Relaxed structures from a DFT study of these cases:
- a 2-atom Au cluster on hydroxylated α-Al2O3(0001), with 15.3 bridging OH per nm²
- a single Au adatom on hydroxylated α-Al2O3(0001), with 15.3 bridging OH per nm²
- a 3-atom Au cluster on hydroxylated α-Al2O3(0001), with 15.3 bridging OH per nm²
- a 4-atom Au cluster on hydroxylated α-Al2O3(0001), with 15.3 bridging OH per nm²
- a 5-atom Au cluster on hydroxylated α-Al2O3(0001), with 15.3 bridging OH per nm²
- a 6-atom Au cluster on hydroxylated α-Al2O3(0001), with 15.3 bridging OH per nm²

They can include metastable forms and reference structures, such as a clean host or a free molecule. Learned potentials proposed many of the starting structures, and made any amorphous part.

A slab (Al49Au4H21O84), relaxed in r2SCAN+rVV10 with the first 35 atoms held:
158
Lattice="12.5758 0 0 -6.2879 10.891 0 0 0 26" pbc="T T F"
Al 0.001 0 2
Al 8.085 1.556 2
Al 3.594 3.112 2
Al -0.897 4.668 2
Al 7.187 6.224 2
Al 2.696 7.78 2
Al -1.796 9.336 2
O 11.002 0.59 2.137
O 1.299 1.069 2.137
O 3.871 1.453 2.137
O 6.511 2.146 2.137
O 9.383 2.625 2.137
O -0.621 3.009 2.137
O 2.019 3.702 2.137
O 4.892 4.181 2.137
O 7.464 4.565 2.137
O -2.472 5.258 2.137
O 0.401 5.737 2.137
O 2.972 6.121 2.137
O 5.612 6.814 2.137
O -4.091 7.293 2.137
O -1.519 7.677 2.137
O 1.121 8.369 2.137
O 3.994 8.848 2.137
O 6.565 9.233 2.137
O -3.37 9.925 2.137
O -0.498 10.404 2.137
O 2.074 10.788 2.137
Al 5.39 1.038 3.002
Al 0.899 2.594 3.002
Al 8.984 4.149 3.002
Al 4.492 5.705 3.002
Al 0.001 7.261 3.002
Al -4.49 8.817 3.002
Al 3.594 10.373 3.002
Al 2.696 0.519 3.279
Al 10.78 2.076 3.279
Al 6.289 3.631 3.279
Al 1.797 5.186 3.281
Al -2.694 6.742 3.28
Al 5.392 8.297 3.279
Al 0.898 9.854 3.279
O 4.274 0.066 4.279
O 6.788 0.558 4.276
O 9.596 0.93 4.279
O -0.214 1.622 4.278
O 2.297 2.116 4.278
O 5.104 2.488 4.278
O 7.868 3.178 4.277
O 10.383 3.67 4.279
O 0.614 4.045 4.28
O 3.377 4.734 4.28
O 5.89 5.227 4.277
O 8.7 5.599 4.278
O -1.112 6.289 4.282
O 1.399 6.785 4.282
O 4.209 7.156 4.278
O 6.971 7.844 4.28
O -3.092 8.338 4.277
O -0.281 8.711 4.282
O 2.479 9.4 4.279
O 4.991 9.894 4.279
O -4.774 10.267 4.276
Al 0.005 0 5.143
Al 8.082 1.557 5.149
Al 2.699 7.779 5.142
Al 3.594 3.111 5.154
Al -0.898 4.667 5.157
Al 7.188 6.221 5.154
Al -1.798 9.333 5.152
Al 5.383 1.043 5.608
Al 0.898 2.594 5.609
Al 8.979 4.152 5.611
Al 4.494 5.702 5.611
Al -0.002 7.259 5.616
Al -4.492 8.812 5.613
Al 3.595 10.376 5.607
O 8.356 0.107 6.463
O 11.197 0.489 6.459
O 1.116 0.961 6.465
O 3.866 1.676 6.464
O 6.695 2.031 6.461
O 9.191 2.514 6.454
O -0.621 3.227 6.469
O 2.202 3.588 6.468
O 4.705 4.073 6.464
O 7.461 4.788 6.462
O -2.285 5.143 6.468
O 0.217 5.629 6.472
O 2.968 6.339 6.46
O 5.796 6.7 6.466
O 8.302 7.184 6.465
O -1.518 7.9 6.467
O 1.311 8.265 6.482
O 3.804 8.741 6.47
O 6.56 9.452 6.456
O -3.186 9.81 6.467
O -0.692 10.3 6.457
Al 2.702 0.513 7.399
Al 10.766 2.079 7.378
Al 6.29 3.628 7.394
Al 1.796 5.176 7.4
Al -2.691 6.737 7.399
Al 5.401 8.29 7.403
Al 0.87 9.866 7.364
Al 12.571 0.001 7.7
Al 8.065 1.578 7.724
Al 3.574 3.128 7.726
Al -0.921 4.681 7.736
Al 7.169 6.241 7.726
Al 2.691 7.762 7.698
Al -1.82 9.35 7.727
O 9.613 1.093 8.53
H 3.111 9.966 8.524
O 6.938 0.44 8.587
H 4.818 0.606 8.648
O -0.36 1.56 8.623
O 2.437 2 8.602
H 0.396 2.181 8.611
O 5.113 2.652 8.568
O 7.659 3.095 8.621
O 10.522 3.543 8.589
O 0.624 4.211 8.573
O 3.169 4.651 8.624
O 6.035 5.111 8.604
O 8.707 5.766 8.57
O -1.321 6.204 8.631
O 1.553 6.682 8.612
O 4.219 7.325 8.57
O 6.759 7.761 8.622
O -2.938 8.22 8.612
O -0.259 8.893 8.567
O 2.352 9.345 8.623
O 5.117 9.795 8.561
O -4.768 10.429 8.563
O -2.216 10.875 8.622
H 8.413 3.707 8.657
H 3.926 5.26 8.657
H -0.567 6.815 8.667
H 7.501 8.387 8.672
H 7.205 0.238 9.491
H 9.799 1.187 9.478
H 2.774 1.734 9.461
H 5.279 2.892 9.48
H -1.812 3.283 9.484
H 0.783 4.42 9.493
H 6.4 4.843 9.45
H 8.869 6.005 9.483
H 1.904 6.415 9.466
H 4.401 7.526 9.489
H -2.575 7.952 9.459
H -0.126 9.133 9.489
H 5.317 9.65 9.492
H -4.637 10.632 9.49
Au 2.207 9.279 10.747
Au 11.655 1.06 10.804
Au 3.872 10.711 12.379
Au 1.936 9.128 13.256

A slab (Al49Au4H21O84), relaxed in PBEsol with the first 35 atoms held:
158
Lattice="12.5758 0 0 -6.2879 10.891 0 0 0 26" pbc="T T F"
Al 0.001 0 2
Al 8.085 1.556 2
Al 3.594 3.112 2
Al -0.897 4.668 2
Al 7.187 6.224 2
Al 2.696 7.78 2
Al -1.796 9.336 2
O 11.002 0.59 2.137
O 1.299 1.069 2.137
O 3.871 1.453 2.137
O 6.511 2.146 2.137
O 9.383 2.625 2.137
O -0.621 3.009 2.137
O 2.019 3.702 2.137
O 4.892 4.181 2.137
O 7.464 4.565 2.137
O -2.472 5.258 2.137
O 0.401 5.737 2.137
O 2.972 6.121 2.137
O 5.612 6.814 2.137
O -4.091 7.293 2.137
O -1.519 7.677 2.137
O 1.121 8.369 2.137
O 3.994 8.848 2.137
O 6.565 9.233 2.137
O -3.37 9.925 2.137
O -0.498 10.404 2.137
O 2.074 10.788 2.137
Al 5.39 1.038 3.002
Al 0.899 2.594 3.002
Al 8.984 4.149 3.002
Al 4.492 5.705 3.002
Al 0.001 7.261 3.002
Al -4.49 8.817 3.002
Al 3.594 10.373 3.002
Al 2.695 0.518 3.294
Al 10.78 2.074 3.295
Al 6.29 3.63 3.291
Al 1.797 5.187 3.293
Al -2.694 6.743 3.293
Al 5.39 8.299 3.293
Al 0.898 9.854 3.295
O 4.276 0.066 4.285
O 6.788 0.558 4.291
O 9.601 0.935 4.294
O -0.218 1.624 4.293
O 2.291 2.119 4.287
O 5.114 2.488 4.288
O 7.871 3.177 4.291
O 10.38 3.666 4.293
O 0.617 4.046 4.294
O 3.372 4.734 4.286
O 5.889 5.221 4.283
O 8.701 5.598 4.287
O -1.116 6.29 4.291
O 1.398 6.78 4.291
O 4.204 7.155 4.287
O 6.972 7.848 4.283
O -3.092 8.336 4.285
O -0.28 8.711 4.289
O 2.477 9.403 4.292
O 4.99 9.892 4.29
O -4.772 10.27 4.288
Al 0.003 -0.001 5.169
Al 8.087 1.554 5.168
Al 3.596 3.109 5.152
Al -0.899 4.667 5.167
Al 7.186 6.223 5.155
Al 2.694 7.779 5.169
Al -1.796 9.335 5.164
Al 5.389 1.038 5.628
Al 0.895 2.594 5.629
Al 8.981 4.148 5.625
Al 4.488 5.709 5.618
Al -0.005 7.264 5.624
Al -4.492 8.815 5.623
Al 3.593 10.372 5.628
O 3.843 1.667 6.447
O 8.362 0.12 6.487
O 11.188 0.478 6.491
O 1.113 0.966 6.491
O 6.717 2.042 6.49
O 9.193 2.528 6.514
O -0.622 3.235 6.489
O 2.198 3.603 6.509
O 4.686 4.071 6.467
O 7.46 4.776 6.48
O -2.289 5.141 6.492
O 0.209 5.634 6.487
O 2.971 6.331 6.498
O 5.805 6.714 6.452
O 8.306 7.179 6.476
O -1.522 7.897 6.483
O 1.307 8.25 6.493
O 3.807 8.735 6.484
O 6.566 9.46 6.479
O -3.186 9.806 6.483
O -0.681 10.297 6.484
Al 2.697 0.508 7.417
Al 10.789 2.071 7.421
Al 6.272 3.638 7.4
Al 1.774 5.195 7.408
Al -2.694 6.733 7.42
Al 5.398 8.295 7.403
Al 0.9 9.848 7.416
Al 3.569 3.103 7.725
Al 7.172 6.25 7.73
Al -1.822 9.341 7.748
Al 12.556 0.016 7.758
Al 8.073 1.565 7.758
Al -0.924 4.686 7.755
Al 2.681 7.805 7.761
O 5.133 2.594 8.472
O 5.985 5.133 8.522
O 6.927 0.448 8.645
O 9.614 1.079 8.604
O 0.634 4.212 8.613
H 4.001 5.302 8.575
O 8.699 5.733 8.594
O 4.231 7.297 8.578
O 6.769 7.768 8.645
O -2.96 8.208 8.637
O -0.274 8.858 8.598
O 5.129 9.771 8.633
O -4.763 10.418 8.601
O -2.216 10.867 8.644
H 4.845 0.587 8.657
O -0.413 1.548 8.666
O 2.457 1.998 8.655
H 0.36 2.161 8.687
O -2.043 3.548 8.658
H 8.429 3.767 8.734
O 3.249 4.66 8.723
O -1.316 6.214 8.663
O 1.561 6.653 8.652
H -0.565 6.854 8.674
H 7.531 8.395 8.68
O 2.272 9.329 8.662
H 3.04 9.949 8.683
O 7.688 3.102 8.755
H 5.26 2.544 9.447
H 7.316 0.148 9.483
H 9.799 1.334 9.518
H 2.885 1.745 9.5
H -1.603 3.234 9.465
H 0.743 4.541 9.517
H 6.088 5.042 9.499
H 8.8 6.002 9.519
H 1.983 6.38 9.483
H 4.47 7.434 9.507
H -2.557 7.906 9.466
H -0.123 9.146 9.51
H 5.528 9.451 9.458
H -4.583 10.708 9.507
Au 6.71 3.341 10.914
Au 4.134 4.211 10.886
Au 4.699 1.739 11.671
Au 6.08 5.758 11.831

A slab (Al49Au4H21O84), relaxed in rev-vdW-DF2 with the first 35 atoms held:
158
Lattice="12.5758 0 0 -6.2879 10.891 0 0 0 26" pbc="T T F"
Al 0.001 0 2
Al 8.085 1.556 2
Al 3.594 3.112 2
Al -0.897 4.668 2
Al 7.187 6.224 2
Al 2.696 7.78 2
Al -1.796 9.336 2
O 11.002 0.59 2.137
O 1.299 1.069 2.137
O 3.871 1.453 2.137
O 6.511 2.146 2.137
O 9.383 2.625 2.137
O -0.621 3.009 2.137
O 2.019 3.702 2.137
O 4.892 4.181 2.137
O 7.464 4.565 2.137
O -2.472 5.258 2.137
O 0.401 5.737 2.137
O 2.972 6.121 2.137
O 5.612 6.814 2.137
O -4.091 7.293 2.137
O -1.519 7.677 2.137
O 1.121 8.369 2.137
O 3.994 8.848 2.137
O 6.565 9.233 2.137
O -3.37 9.925 2.137
O -0.498 10.404 2.137
O 2.074 10.788 2.137
Al 5.39 1.038 3.002
Al 0.899 2.594 3.002
Al 8.984 4.149 3.002
Al 4.492 5.705 3.002
Al 0.001 7.261 3.002
Al -4.49 8.817 3.002
Al 3.594 10.373 3.002
Al 2.695 0.518 3.301
Al 10.78 2.074 3.302
Al 6.29 3.63 3.298
Al 1.797 5.187 3.3
Al -2.694 6.743 3.3
Al 5.39 8.299 3.3
Al 0.898 9.854 3.301
O 4.275 0.065 4.296
O 6.79 0.557 4.299
O 9.6 0.936 4.303
O -0.219 1.623 4.303
O 2.293 2.118 4.296
O 5.112 2.489 4.296
O 7.871 3.176 4.299
O 10.382 3.667 4.302
O 0.617 4.046 4.303
O 3.371 4.734 4.297
O 5.89 5.222 4.292
O 8.702 5.6 4.296
O -1.116 6.289 4.301
O 1.399 6.779 4.301
O 4.204 7.156 4.297
O 6.971 7.847 4.293
O -3.091 8.336 4.295
O -0.281 8.712 4.3
O 2.476 9.403 4.303
O 4.991 9.892 4.299
O -4.773 10.271 4.298
Al 0.003 -0.001 5.183
Al 8.086 1.554 5.181
Al 3.596 3.109 5.167
Al -0.898 4.667 5.182
Al 7.187 6.223 5.169
Al 2.693 7.78 5.182
Al -1.796 9.335 5.178
Al 5.388 1.038 5.642
Al 0.895 2.594 5.644
Al 8.983 4.148 5.64
Al 4.489 5.709 5.634
Al -0.005 7.264 5.641
Al -4.493 8.815 5.639
Al 3.592 10.372 5.644
O 8.36 0.119 6.509
O 11.186 0.48 6.511
O 1.114 0.966 6.509
O 3.845 1.667 6.47
O 6.713 2.042 6.505
O 9.197 2.525 6.529
O -0.622 3.232 6.511
O 2.198 3.602 6.526
O 4.69 4.072 6.487
O 7.463 4.776 6.497
O -2.289 5.144 6.511
O 0.212 5.633 6.509
O 2.97 6.33 6.516
O 5.803 6.716 6.472
O 8.306 7.18 6.497
O -1.523 7.895 6.505
O 1.306 8.254 6.512
O 3.807 8.737 6.505
O 6.564 9.456 6.5
O -3.188 9.809 6.501
O -0.679 10.298 6.504
Al 2.697 0.51 7.439
Al 10.788 2.071 7.449
Al 6.278 3.639 7.423
Al 1.779 5.193 7.437
Al -2.694 6.734 7.447
Al 5.396 8.295 7.432
Al 0.899 9.849 7.443
Al 12.557 0.016 7.783
Al 8.072 1.569 7.782
Al 3.57 3.108 7.753
Al -0.923 4.685 7.781
Al 7.171 6.249 7.754
Al 2.68 7.804 7.785
Al -1.822 9.342 7.772
O 5.133 2.614 8.512
O 9.611 1.081 8.634
O 0.632 4.208 8.642
O 5.99 5.132 8.555
H 3.988 5.295 8.63
O 8.698 5.74 8.624
O 4.226 7.301 8.615
O -0.276 8.864 8.63
O -4.762 10.422 8.63
O 6.919 0.457 8.671
H 4.852 0.578 8.687
O -0.414 1.543 8.697
O 2.453 2.002 8.68
H 0.354 2.158 8.731
O -2.051 3.554 8.683
O 3.236 4.656 8.745
O -1.316 6.211 8.694
O 1.551 6.66 8.677
H -0.563 6.843 8.718
O 6.768 7.765 8.676
O -2.963 8.216 8.665
H 7.528 8.388 8.719
O 2.273 9.327 8.693
O 5.128 9.775 8.664
H 3.038 9.945 8.724
O -2.214 10.869 8.673
O 7.683 3.102 8.766
H 8.431 3.751 8.762
H 7.273 0.18 9.532
H 2.854 1.744 9.532
H 5.291 2.52 9.472
H -1.653 3.268 9.521
H 6.128 5.021 9.519
H 1.934 6.408 9.532
H 4.446 7.456 9.545
H -2.594 7.94 9.519
H -0.124 9.128 9.548
H 5.499 9.48 9.512
H -4.588 10.688 9.544
H 9.792 1.313 9.555
H 0.747 4.507 9.555
H 8.804 5.996 9.553
Au 4.131 4.206 11.031
Au 6.719 3.341 11.096
Au 4.694 1.662 11.737
Au 6.107 5.856 11.855

A slab (Al49Au4H21O84), relaxed in PBEsol with the first 35 atoms held:
158
Lattice="12.5758 0 0 -6.2879 10.891 0 0 0 26" pbc="T T F"
Al 0.001 0 2
Al 8.085 1.556 2
Al 3.594 3.112 2
Al -0.897 4.668 2
Al 7.187 6.224 2
Al 2.696 7.78 2
Al -1.796 9.336 2
O 11.002 0.59 2.137
O 1.299 1.069 2.137
O 3.871 1.453 2.137
O 6.511 2.146 2.137
O 9.383 2.625 2.137
O -0.621 3.009 2.137
O 2.019 3.702 2.137
O 4.892 4.181 2.137
O 7.464 4.565 2.137
O -2.472 5.258 2.137
O 0.401 5.737 2.137
O 2.972 6.121 2.137
O 5.612 6.814 2.137
O -4.091 7.293 2.137
O -1.519 7.677 2.137
O 1.121 8.369 2.137
O 3.994 8.848 2.137
O 6.565 9.233 2.137
O -3.37 9.925 2.137
O -0.498 10.404 2.137
O 2.074 10.788 2.137
Al 5.39 1.038 3.002
Al 0.899 2.594 3.002
Al 8.984 4.149 3.002
Al 4.492 5.705 3.002
Al 0.001 7.261 3.002
Al -4.49 8.817 3.002
Al 3.594 10.373 3.002
Al 2.696 0.52 3.294
Al 10.78 2.075 3.293
Al 6.288 3.629 3.293
Al 1.798 5.186 3.293
Al -2.693 6.743 3.291
Al 5.389 8.3 3.291
Al 0.898 9.854 3.293
O 4.275 0.067 4.288
O 6.787 0.557 4.287
O 9.599 0.933 4.288
O -0.217 1.624 4.29
O 2.296 2.113 4.288
O 5.109 2.489 4.288
O 7.869 3.179 4.289
O 10.382 3.67 4.289
O 0.619 4.045 4.289
O 3.376 4.735 4.291
O 5.887 5.228 4.288
O 8.706 5.6 4.288
O -1.114 6.289 4.289
O 1.397 6.779 4.289
O 4.211 7.157 4.292
O 6.967 7.847 4.286
O -3.094 8.335 4.287
O -0.283 8.71 4.289
O 2.476 9.403 4.288
O 4.99 9.892 4.289
O -4.777 10.267 4.288
Al 7.188 6.223 5.149
Al 12.573 0.002 5.167
Al 8.083 1.556 5.168
Al 3.596 3.11 5.168
Al -0.894 4.666 5.162
Al 2.692 7.779 5.165
Al -1.795 9.335 5.167
Al 5.387 1.033 5.626
Al 0.899 2.59 5.626
Al 8.986 4.146 5.626
Al 4.488 5.705 5.628
Al -0.002 7.261 5.624
Al -4.494 8.822 5.615
Al 3.584 10.38 5.622
O 8.357 0.122 6.482
O 11.187 0.475 6.486
O 1.113 0.956 6.485
O 3.87 1.678 6.481
O 6.693 2.031 6.485
O 9.199 2.518 6.486
O -0.624 3.23 6.48
O 2.205 3.588 6.488
O 4.707 4.077 6.487
O 7.452 4.782 6.465
O -2.276 5.152 6.492
O 0.216 5.631 6.494
O 2.972 6.347 6.485
O 5.8 6.711 6.5
O 8.284 7.185 6.474
O -1.525 7.89 6.484
O 1.303 8.253 6.488
O 3.796 8.745 6.475
O 6.562 9.445 6.487
O -3.185 9.813 6.475
O -0.685 10.291 6.485
Al 2.701 0.514 7.412
Al 10.78 2.068 7.421
Al 6.285 3.62 7.415
Al 1.807 5.183 7.418
Al -2.707 6.746 7.401
Al 5.359 8.314 7.384
Al 0.897 9.85 7.418
Al -0.904 4.667 7.742
Al 7.179 6.204 7.719
Al 12.557 0.023 7.758
Al 8.059 1.574 7.755
Al 3.569 3.128 7.757
Al 2.672 7.799 7.756
Al -1.821 9.35 7.757
O 6.922 0.438 8.638
O 9.604 1.088 8.601
O 2.436 1.989 8.639
O 5.116 2.646 8.601
O -2.054 3.564 8.636
O 0.634 4.188 8.597
O 6.041 5.123 8.648
O 8.718 5.747 8.558
O 1.544 6.663 8.646
H -0.493 6.868 8.643
O 4.237 7.32 8.591
O -2.998 8.227 8.581
H 7.632 8.424 8.566
O -0.276 8.847 8.589
O 5.126 9.772 8.618
O -4.761 10.405 8.587
H 4.84 0.606 8.679
O -0.423 1.546 8.66
H 0.341 2.172 8.684
O 7.661 3.107 8.651
H 8.425 3.732 8.67
O 3.177 4.66 8.66
H 3.945 5.279 8.681
O -1.252 6.225 8.683
O 6.848 7.801 8.659
O 2.273 9.328 8.656
H 3.034 9.957 8.671
O -2.218 10.879 8.656
H 7.322 0.132 9.469
H 9.77 1.36 9.515
H 2.847 1.678 9.463
H 5.287 2.917 9.514
H -1.682 3.292 9.492
H 0.798 4.444 9.515
H 6.461 4.827 9.475
H 8.907 5.944 9.511
H 1.949 6.364 9.477
H 4.403 7.569 9.519
H -2.791 7.96 9.512
H -0.131 9.066 9.521
H 5.433 9.51 9.509
H -4.584 10.617 9.514
Au -2.016 6.384 10.848
Au 6.648 7.678 10.753
Au -3.898 6.932 12.4
Au 6.291 7.626 13.257

A slab (Al49Au4H21O84), relaxed in rev-vdW-DF2 with the first 35 atoms held:
158
Lattice="12.5758 0 0 -6.2879 10.891 0 0 0 26" pbc="T T F"
Al 0.001 0 2
Al 8.085 1.556 2
Al 3.594 3.112 2
Al -0.897 4.668 2
Al 7.187 6.224 2
Al 2.696 7.78 2
Al -1.796 9.336 2
O 11.002 0.59 2.137
O 1.299 1.069 2.137
O 3.871 1.453 2.137
O 6.511 2.146 2.137
O 9.383 2.625 2.137
O -0.621 3.009 2.137
O 2.019 3.702 2.137
O 4.892 4.181 2.137
O 7.464 4.565 2.137
O -2.472 5.258 2.137
O 0.401 5.737 2.137
O 2.972 6.121 2.137
O 5.612 6.814 2.137
O -4.091 7.293 2.137
O -1.519 7.677 2.137
O 1.121 8.369 2.137
O 3.994 8.848 2.137
O 6.565 9.233 2.137
O -3.37 9.925 2.137
O -0.498 10.404 2.137
O 2.074 10.788 2.137
Al 5.39 1.038 3.002
Al 0.899 2.594 3.002
Al 8.984 4.149 3.002
Al 4.492 5.705 3.002
Al 0.001 7.261 3.002
Al -4.49 8.817 3.002
Al 3.594 10.373 3.002
Al 2.696 0.52 3.302
Al 10.78 2.075 3.301
Al 6.289 3.629 3.301
Al 1.798 5.186 3.302
Al -2.693 6.743 3.299
Al 5.389 8.3 3.299
Al 0.898 9.855 3.301
O 4.274 0.066 4.299
O 6.788 0.557 4.298
O 9.598 0.935 4.299
O -0.218 1.623 4.3
O 2.298 2.112 4.299
O 5.109 2.491 4.298
O 7.868 3.178 4.3
O 10.383 3.669 4.299
O 0.618 4.046 4.299
O 3.376 4.734 4.302
O 5.89 5.227 4.298
O 8.704 5.602 4.298
O -1.114 6.288 4.299
O 1.399 6.779 4.298
O 4.211 7.158 4.302
O 6.966 7.846 4.297
O -3.093 8.335 4.297
O -0.283 8.711 4.299
O 2.475 9.402 4.298
O 4.992 9.892 4.298
O -4.776 10.268 4.299
Al -0.002 0.002 5.181
Al 8.083 1.555 5.183
Al 3.597 3.11 5.183
Al -0.894 4.666 5.176
Al 7.189 6.223 5.165
Al 2.693 7.779 5.179
Al -1.795 9.334 5.182
Al 5.388 1.034 5.643
Al 0.9 2.59 5.643
Al 8.986 4.146 5.642
Al 4.489 5.705 5.644
Al -0.001 7.26 5.64
Al -4.492 8.822 5.632
Al 3.586 10.38 5.638
O 8.357 0.12 6.504
O 11.187 0.478 6.505
O 1.115 0.957 6.506
O 3.87 1.676 6.504
O 6.693 2.033 6.506
O 9.201 2.519 6.507
O -0.623 3.227 6.502
O 2.205 3.59 6.508
O 4.71 4.078 6.509
O 7.453 4.781 6.489
O -2.278 5.152 6.508
O 0.22 5.63 6.512
O 2.971 6.344 6.506
O 5.8 6.712 6.521
O 8.289 7.186 6.497
O -1.523 7.889 6.504
O 1.303 8.256 6.508
O 3.8 8.745 6.495
O 6.562 9.443 6.508
O -3.185 9.816 6.496
O -0.682 10.292 6.506
Al 2.703 0.515 7.441
Al 10.781 2.068 7.448
Al 6.287 3.62 7.443
Al 1.808 5.183 7.446
Al -2.702 6.744 7.428
Al 5.361 8.312 7.411
Al 0.899 9.85 7.446
Al 7.181 6.205 7.746
Al 12.559 0.023 7.784
Al 8.061 1.574 7.782
Al 3.571 3.129 7.784
Al -0.904 4.668 7.767
Al 2.672 7.799 7.781
Al -1.819 9.35 7.782
O 9.605 1.089 8.632
O 5.117 2.649 8.631
O 0.633 4.192 8.627
O 8.721 5.749 8.59
O 4.235 7.323 8.621
O -2.988 8.227 8.618
H 7.632 8.414 8.608
O -0.276 8.852 8.621
O 5.124 9.777 8.644
O -4.761 10.409 8.619
O 6.918 0.443 8.665
H 4.839 0.602 8.722
O -0.42 1.544 8.691
O 2.432 1.996 8.666
H 0.341 2.167 8.726
O 7.665 3.105 8.683
O -2.057 3.569 8.662
H 8.427 3.727 8.712
O 3.179 4.658 8.691
O 6.039 5.129 8.677
H 3.944 5.276 8.725
O -1.256 6.222 8.703
O 1.539 6.669 8.672
H -0.497 6.858 8.677
O 6.85 7.796 8.693
O 2.277 9.325 8.687
H 3.034 9.953 8.712
O -2.215 10.877 8.687
H 7.277 0.165 9.523
H 2.799 1.713 9.519
H -1.725 3.322 9.54
H 6.423 4.851 9.526
H 8.906 5.925 9.54
H 1.901 6.399 9.531
H -2.771 7.977 9.546
H 9.771 1.337 9.553
H 5.286 2.894 9.552
H 0.798 4.421 9.552
H 4.384 7.556 9.554
H -0.132 9.049 9.558
H 5.396 9.545 9.551
H -4.587 10.6 9.552
Au 6.649 7.698 10.822
Au -1.979 6.36 10.957
Au -3.885 6.93 12.514
Au 6.268 7.689 13.347

A slab (Al49Au5H21O84, net moment 1 μB), relaxed in r2SCAN+rVV10 with the first 35 atoms held:
159
Lattice="12.5758 0 0 -6.2879 10.891 0 0 0 26" pbc="T T F"
Al 0.001 0 2
Al 8.085 1.556 2
Al 3.594 3.112 2
Al -0.897 4.668 2
Al 7.187 6.224 2
Al 2.696 7.78 2
Al -1.796 9.336 2
O 11.002 0.59 2.137
O 1.299 1.069 2.137
O 3.871 1.453 2.137
O 6.511 2.146 2.137
O 9.383 2.625 2.137
O -0.621 3.009 2.137
O 2.019 3.702 2.137
O 4.892 4.181 2.137
O 7.464 4.565 2.137
O -2.472 5.258 2.137
O 0.401 5.737 2.137
O 2.972 6.121 2.137
O 5.612 6.814 2.137
O -4.091 7.293 2.137
O -1.519 7.677 2.137
O 1.121 8.369 2.137
O 3.994 8.848 2.137
O 6.565 9.233 2.137
O -3.37 9.925 2.137
O -0.498 10.404 2.137
O 2.074 10.788 2.137
Al 5.39 1.038 3.002
Al 0.899 2.594 3.002
Al 8.984 4.149 3.002
Al 4.492 5.705 3.002
Al 0.001 7.261 3.002
Al -4.49 8.817 3.002
Al 3.594 10.373 3.002
Al 2.697 0.519 3.279
Al 10.779 2.075 3.278
Al 6.288 3.631 3.279
Al 1.798 5.187 3.281
Al -2.694 6.743 3.28
Al 5.39 8.297 3.28
Al 0.899 9.854 3.28
O 4.277 0.065 4.28
O 6.788 0.559 4.276
O 9.599 0.932 4.279
O -0.216 1.622 4.279
O 2.296 2.115 4.279
O 5.105 2.488 4.278
O 7.867 3.179 4.277
O 10.383 3.672 4.278
O 0.613 4.043 4.281
O 3.376 4.733 4.281
O 5.889 5.227 4.278
O 8.699 5.6 4.279
O -1.113 6.289 4.281
O 1.399 6.782 4.281
O 4.208 7.156 4.28
O 6.971 7.844 4.279
O -3.092 8.338 4.277
O -0.282 8.711 4.28
O 2.479 9.4 4.28
O 4.99 9.897 4.278
O -4.773 10.268 4.276
Al 8.083 1.555 5.146
Al -6.285 10.89 5.139
Al 3.596 3.11 5.154
Al -0.898 4.669 5.154
Al 7.186 6.222 5.153
Al 2.697 7.778 5.155
Al -1.793 9.333 5.153
Al 5.386 1.037 5.612
Al 0.898 2.596 5.608
Al 8.978 4.155 5.608
Al 4.488 5.704 5.613
Al 0 7.261 5.615
Al -4.489 8.814 5.61
Al 3.59 10.374 5.613
O 9.19 2.522 6.45
O 6.557 9.451 6.446
O 8.356 0.118 6.456
O 11.193 0.487 6.474
O 1.11 0.964 6.463
O 3.867 1.676 6.464
O 6.692 2.033 6.465
O -0.622 3.224 6.472
O 2.203 3.59 6.468
O 4.705 4.074 6.467
O 7.461 4.788 6.464
O -2.286 5.145 6.467
O 0.215 5.627 6.47
O 2.972 6.345 6.468
O 5.795 6.7 6.468
O 8.299 7.186 6.466
O -1.519 7.898 6.466
O 1.307 8.257 6.473
O 3.807 8.745 6.467
O -3.18 9.811 6.46
O -0.681 10.299 6.468
Al 2.703 0.513 7.389
Al 10.758 2.082 7.37
Al 6.288 3.628 7.391
Al 1.801 5.184 7.394
Al -2.693 6.74 7.394
Al 5.389 8.291 7.39
Al 0.901 9.852 7.395
Al 8.059 1.572 7.713
Al 3.572 3.127 7.728
Al -0.917 4.687 7.729
Al 7.164 6.242 7.724
Al 2.675 7.798 7.73
Al -1.815 9.354 7.724
Al 6.286 10.885 7.695
O 9.616 1.101 8.533
O -4.756 10.417 8.529
O 6.947 0.443 8.616
O -0.362 1.558 8.64
O 2.427 1.998 8.592
H 0.399 2.176 8.61
O 5.113 2.65 8.568
O 7.666 3.094 8.624
O 10.521 3.55 8.584
H 8.417 3.711 8.644
O 0.622 4.203 8.573
O 3.171 4.649 8.631
O 6.039 5.108 8.608
O 8.704 5.769 8.574
O -1.322 6.205 8.633
O 1.549 6.663 8.613
O 4.215 7.334 8.58
O 6.762 7.766 8.623
O -2.943 8.223 8.609
O -0.275 8.882 8.575
O 2.278 9.323 8.635
O 5.148 9.789 8.595
O -2.22 10.876 8.627
H 4.816 0.606 8.662
H 3.925 5.261 8.661
H -0.57 6.821 8.663
H 7.512 8.384 8.653
H 3.032 9.938 8.653
H 7.346 0.179 9.45
H 6.422 4.831 9.444
H 1.936 6.385 9.447
H -2.563 7.955 9.449
H 5.501 9.506 9.448
H 9.697 1.345 9.466
H 2.725 1.71 9.46
H 5.277 2.891 9.479
H -1.81 3.31 9.483
H 0.784 4.448 9.484
H 8.859 6.045 9.478
H 4.38 7.605 9.485
H -0.118 9.154 9.479
H -4.584 10.568 9.467
Au -0.598 1.045 10.882
Au 1.834 0.344 11.707
Au 9.599 1.939 11.678
Au 3.672 10.228 11.703
Au 6.175 9.494 11.984
